Relaxed crystal structures

Ca2Y2Fe3O9 (P1), relaxed in r2SCAN:
{"group": "P1", "cell": {"a": 7.595, "b": 5.519, "c": 6.625, "alpha": 64.22, "beta": 54.49, "gamma": 88.77}, "sites": [["Ca", "1a", 0.593, 0.333, 0.334], ["Ca", "1a", 0.0653, 0.2845, 0.4], ["Y", "1a", 0.6389, 0.656, 0.7511], ["Y", "1a", 0.1885, 0.664, 0.635], ["Fe", "1a", 0.9786, 0.9311, 0.0532], ["Fe", "1a", 0.3135, 0.9725, 0.0125], ["Fe", "1a", 0.6494, 0.9986, 0.0267], ["O", "1a", -0.0018, 0.8716, 0.3608], ["O", "1a", 0.2582, 0.2533, 0.7624], ["O", "1a", 0.1981, 0.6785, 0.9639], ["O", "1a", 0.6193, 0.8101, 0.3906], ["O", "1a", 0.8653, 0.3498, 0.838], ["O", "1a", 0.8887, 0.8192, 0.8676], ["O", "1a", 0.6613, 0.1232, 0.6639], ["O", "1a", 0.3938, 0.1537, 0.1957], ["O", "1a", 0.4046, 0.647, 0.2038]]}
